Relaxed structures: Fm-3m MgSe(100) on Fm-3m SrO(100)

8 cells of MgSe(100) on 9 of SrO(100), with [010] along [011]; the film is strained by +0.2% and +0.2% in the plane and +0.1% along its normal. The learned potential PET-MAD placed the film on the substrate, for up to three pairs of terminations. DFT then relaxed up to 6 Å on each side of the interface, with the rest of the substrate held and the rest of the film rigid, and the same atoms of each slab alone.

The interface (56 Mg, 63 O, 56 Se and 63 Sr atoms), relaxed in r2SCAN+rVV10:
238
Lattice="10.9224 0 0 0 10.9224 0 0 0 50.4" pbc="T T F"
Sr 0 0 7.572
Sr 3.64 0 7.572
Sr 7.281 0 7.572
O 1.819 1.816 7.642
O 5.46 1.816 7.642
O 9.101 1.816 7.642
Sr 0 3.641 7.572
Sr 3.64 3.641 7.572
Sr 7.281 3.641 7.572
O 1.819 5.457 7.642
O 5.46 5.457 7.642
O 9.101 5.457 7.642
Sr 0 7.282 7.572
Sr 3.64 7.282 7.572
Sr 7.281 7.282 7.572
O 1.819 9.098 7.642
O 5.46 9.098 7.642
O 9.101 9.098 7.642
O 3.639 0.001 10.123
O 7.28 0.001 10.123
O 10.921 0.001 10.123
Sr 1.821 1.822 10.121
Sr 5.462 1.822 10.121
Sr 9.102 1.822 10.121
O 3.639 3.642 10.123
O 7.28 3.642 10.123
O 10.921 3.642 10.123
Sr 1.821 5.463 10.121
Sr 5.462 5.463 10.121
Sr 9.102 5.463 10.121
O 3.639 7.283 10.123
O 7.28 7.283 10.123
O 10.921 7.283 10.123
Sr 1.821 9.104 10.121
Sr 5.462 9.104 10.121
Sr 9.102 9.104 10.121
Sr 0 0 12.703
Sr 3.641 0 12.703
Sr 7.282 0 12.703
O 1.82 1.82 12.703
O 5.461 1.82 12.703
O 9.102 1.82 12.703
Sr 0 3.641 12.703
Sr 3.641 3.641 12.703
Sr 7.282 3.641 12.703
O 1.82 5.461 12.703
O 5.461 5.461 12.703
O 9.102 5.461 12.703
Sr 0 7.282 12.703
Sr 3.641 7.282 12.703
Sr 7.282 7.282 12.703
O 1.82 9.102 12.703
O 5.461 9.102 12.703
O 9.102 9.102 12.703
O 0 0 15.277
O 3.641 0 15.277
O 7.282 0 15.277
Sr 1.82 1.82 15.277
Sr 5.461 1.82 15.277
Sr 9.102 1.82 15.277
O 0 3.641 15.277
O 3.641 3.641 15.277
O 7.282 3.641 15.277
Sr 1.82 5.461 15.277
Sr 5.461 5.461 15.277
Sr 9.102 5.461 15.277
O 0 7.282 15.277
O 3.641 7.282 15.277
O 7.282 7.282 15.277
Sr 1.82 9.102 15.277
Sr 5.461 9.102 15.277
Sr 9.102 9.102 15.277
Sr 0 0 17.852
Sr 3.641 0 17.852
Sr 7.282 0 17.852
O 1.82 1.82 17.852
O 5.461 1.82 17.852
O 9.102 1.82 17.852
Sr 0 3.641 17.852
Sr 3.641 3.641 17.852
Sr 7.282 3.641 17.852
O 1.82 5.461 17.852
O 5.461 5.461 17.852
O 9.102 5.461 17.852
Sr 0 7.282 17.852
Sr 3.641 7.282 17.852
Sr 7.282 7.282 17.852
O 1.82 9.102 17.852
O 5.461 9.102 17.852
O 9.102 9.102 17.852
Sr 1.821 1.816 20.367
Sr 5.476 1.819 20.42
Sr 9.088 1.819 20.421
O 7.282 3.657 20.422
Sr 1.821 5.475 20.422
Sr 5.46 5.457 20.422
Sr 9.104 5.457 20.422
O 3.66 7.279 20.427
O 10.904 7.279 20.426
Sr 1.821 9.086 20.419
Sr 5.458 9.102 20.424
Sr 9.106 9.102 20.424
O 7.282 10.9 20.43
O 0.034 0.033 20.473
O 3.608 0.033 20.473
O 0.037 3.604 20.478
O 3.604 3.604 20.478
O 7.282 7.282 20.481
O 5.474 1.819 22.844
O 9.09 1.819 22.846
O 1.821 9.087 22.837
O 5.441 5.433 22.898
O 9.124 5.433 22.898
O 1.821 5.472 22.854
O 5.437 9.12 22.91
O 9.128 9.12 22.909
Sr 7.282 3.64 22.994
Sr 3.676 3.672 22.994
Sr 10.889 3.672 22.994
Sr 3.644 7.279 22.995
Sr 7.282 7.28 22.978
Sr 10.92 7.278 22.995
Sr 3.676 10.884 22.995
Sr 7.282 10.916 22.995
Sr 10.889 10.884 22.995
O 1.823 1.796 23.57
Mg 1.826 1.769 25.5
Se 4.587 1.718 26.273
Se 9.998 1.718 26.274
Se 1.832 4.477 26.281
Se 7.294 4.469 26.315
Se 4.586 7.174 26.311
Se 10.001 7.175 26.312
Se 1.831 9.883 26.266
Se 7.293 9.887 26.308
Mg 1.831 7.181 26.549
Mg 4.58 9.889 26.547
Mg 10.006 9.889 26.549
Mg 7.292 1.722 26.551
Mg 4.582 4.463 26.571
Mg 10.005 4.463 26.573
Mg 7.293 7.175 26.65
Mg 4.49 1.711 29.024
Mg 10.095 1.711 29.025
Mg 1.832 4.375 29.033
Mg 1.832 9.979 29.016
Se 7.292 1.716 29.145
Mg 7.293 4.424 29.099
Se 1.832 7.176 29.145
Mg 4.541 7.179 29.094
Mg 10.046 7.179 29.095
Se 4.57 9.899 29.147
Mg 7.293 9.929 29.09
Se 10.015 9.899 29.148
Se 1.831 1.716 29.167
Se 4.571 4.453 29.156
Se 10.016 4.453 29.157
Se 7.293 7.176 29.19
Mg 1.832 1.714 31.855
Se 4.563 1.714 31.855
Mg 7.293 1.714 31.855
Se 10.024 1.714 31.855
Se 1.832 4.444 31.855
Mg 4.563 4.444 31.855
Se 7.293 4.444 31.855
Mg 10.024 4.444 31.855
Mg 1.832 7.175 31.855
Se 4.563 7.175 31.855
Mg 7.293 7.175 31.855
Se 10.024 7.175 31.855
Se 1.832 9.906 31.855
Mg 4.563 9.906 31.855
Se 7.293 9.906 31.855
Mg 10.024 9.906 31.855
Se 1.832 1.714 34.584
Mg 4.563 1.714 34.584
Se 7.293 1.714 34.584
Mg 10.024 1.714 34.584
Mg 1.832 4.444 34.584
Se 4.563 4.444 34.584
Mg 7.293 4.444 34.584
Se 10.024 4.444 34.584
Se 1.832 7.175 34.584
Mg 4.563 7.175 34.584
Se 7.293 7.175 34.584
Mg 10.024 7.175 34.584
Mg 1.832 9.906 34.584
Se 4.563 9.906 34.584
Mg 7.293 9.906 34.584
Se 10.024 9.906 34.584
Mg 1.832 1.714 37.312
Se 4.563 1.714 37.312
Mg 7.293 1.714 37.312
Se 10.024 1.714 37.312
Se 1.832 4.444 37.312
Mg 4.563 4.444 37.312
Se 7.293 4.444 37.312
Mg 10.024 4.444 37.312
Mg 1.832 7.175 37.312
Se 4.563 7.175 37.312
Mg 7.293 7.175 37.312
Se 10.024 7.175 37.312
Se 1.832 9.906 37.312
Mg 4.563 9.906 37.312
Se 7.293 9.906 37.312
Mg 10.024 9.906 37.312
Se 1.831 1.712 39.997
Se 7.293 1.712 39.997
Se 4.562 4.443 39.997
Se 10.023 4.443 39.997
Se 1.831 7.173 39.997
Se 7.293 7.173 39.997
Se 4.562 9.904 39.997
Se 10.023 9.904 39.997
Mg 4.566 1.716 40.102
Mg 10.027 1.716 40.102
Mg 1.835 4.446 40.102
Mg 7.296 4.446 40.102
Mg 4.566 7.177 40.102
Mg 10.027 7.177 40.102
Mg 1.835 9.908 40.102
Mg 7.296 9.908 40.102
Mg 1.84 1.713 42.625
Mg 7.301 1.713 42.625
Mg 4.571 4.443 42.625
Mg 10.032 4.443 42.625
Mg 1.84 7.174 42.625
Mg 7.301 7.174 42.625
Mg 4.571 9.905 42.625
Mg 10.032 9.905 42.625
Se 4.57 1.709 42.837
Se 10.031 1.709 42.837
Se 1.839 4.44 42.837
Se 7.301 4.44 42.837
Se 4.57 7.17 42.837
Se 10.031 7.17 42.837
Se 1.839 9.901 42.837
Se 7.301 9.901 42.837

The strained slab of Fm-3m MgSe(100) alone (56 Mg and 56 Se atoms), relaxed in r2SCAN+rVV10:
112
Lattice="10.9224 0 0 0 10.9224 0 0 0 30.24" pbc="T T F"
Se 4.564 1.702 6.849
Se 10.025 1.702 6.849
Se 1.834 4.432 6.849
Se 7.295 4.432 6.849
Se 4.565 7.163 6.85
Se 10.026 7.163 6.849
Se 1.833 9.893 6.849
Se 7.294 9.893 6.849
Mg 1.834 1.702 7.082
Mg 7.295 1.702 7.082
Mg 4.564 4.433 7.082
Mg 10.026 4.433 7.082
Mg 1.834 7.163 7.082
Mg 7.295 7.164 7.082
Mg 4.564 9.894 7.082
Mg 10.025 9.894 7.082
Mg 4.565 1.702 9.603
Mg 10.026 1.702 9.602
Mg 1.834 4.433 9.603
Mg 7.295 4.433 9.603
Mg 4.564 7.163 9.603
Mg 10.025 7.163 9.602
Mg 1.834 9.894 9.603
Mg 7.295 9.895 9.603
Se 1.834 1.702 9.695
Se 7.295 1.702 9.695
Se 4.564 4.433 9.695
Se 10.025 4.433 9.695
Se 1.833 7.163 9.695
Se 7.294 7.164 9.695
Se 4.564 9.894 9.695
Se 10.025 9.894 9.695
Mg 1.833 1.703 12.393
Se 4.563 1.703 12.393
Mg 7.294 1.703 12.393
Se 10.024 1.703 12.393
Se 1.833 4.434 12.393
Mg 4.563 4.434 12.393
Se 7.294 4.434 12.393
Mg 10.024 4.434 12.393
Mg 1.833 7.165 12.393
Se 4.563 7.165 12.393
Mg 7.294 7.165 12.393
Se 10.024 7.165 12.393
Se 1.833 9.895 12.393
Mg 4.563 9.895 12.393
Se 7.294 9.895 12.393
Mg 10.024 9.895 12.393
Se 1.833 1.703 15.121
Mg 4.563 1.703 15.121
Se 7.294 1.703 15.121
Mg 10.024 1.703 15.121
Mg 1.833 4.434 15.121
Se 4.563 4.434 15.121
Mg 7.294 4.434 15.121
Se 10.024 4.434 15.121
Se 1.833 7.165 15.121
Mg 4.563 7.165 15.121
Se 7.294 7.165 15.121
Mg 10.024 7.165 15.121
Mg 1.833 9.895 15.121
Se 4.563 9.895 15.121
Mg 7.294 9.895 15.121
Se 10.024 9.895 15.121
Mg 1.833 1.703 17.85
Se 4.563 1.703 17.85
Mg 7.294 1.703 17.85
Se 10.024 1.703 17.85
Se 1.833 4.434 17.85
Mg 4.563 4.434 17.85
Se 7.294 4.434 17.85
Mg 10.024 4.434 17.85
Mg 1.833 7.165 17.85
Se 4.563 7.165 17.85
Mg 7.294 7.165 17.85
Se 10.024 7.165 17.85
Se 1.833 9.895 17.85
Mg 4.563 9.895 17.85
Se 7.294 9.895 17.85
Mg 10.024 9.895 17.85
Se 1.832 1.702 20.535
Se 7.293 1.702 20.535
Se 4.563 4.432 20.535
Se 10.024 4.432 20.535
Se 1.832 7.163 20.535
Se 7.293 7.163 20.535
Se 4.563 9.893 20.535
Se 10.024 9.893 20.535
Mg 4.566 1.705 20.64
Mg 10.027 1.705 20.64
Mg 1.836 4.436 20.64
Mg 7.297 4.436 20.64
Mg 4.566 7.166 20.64
Mg 10.027 7.166 20.64
Mg 1.836 9.897 20.64
Mg 7.297 9.897 20.64
Mg 1.841 1.702 23.163
Mg 7.302 1.702 23.163
Mg 4.572 4.433 23.163
Mg 10.033 4.433 23.163
Mg 1.841 7.163 23.163
Mg 7.302 7.163 23.163
Mg 4.572 9.894 23.163
Mg 10.033 9.894 23.163
Se 4.571 1.699 23.375
Se 10.032 1.699 23.375
Se 1.84 4.429 23.375
Se 7.301 4.429 23.375
Se 4.571 7.16 23.375
Se 10.032 7.16 23.375
Se 1.84 9.89 23.375
Se 7.301 9.89 23.375
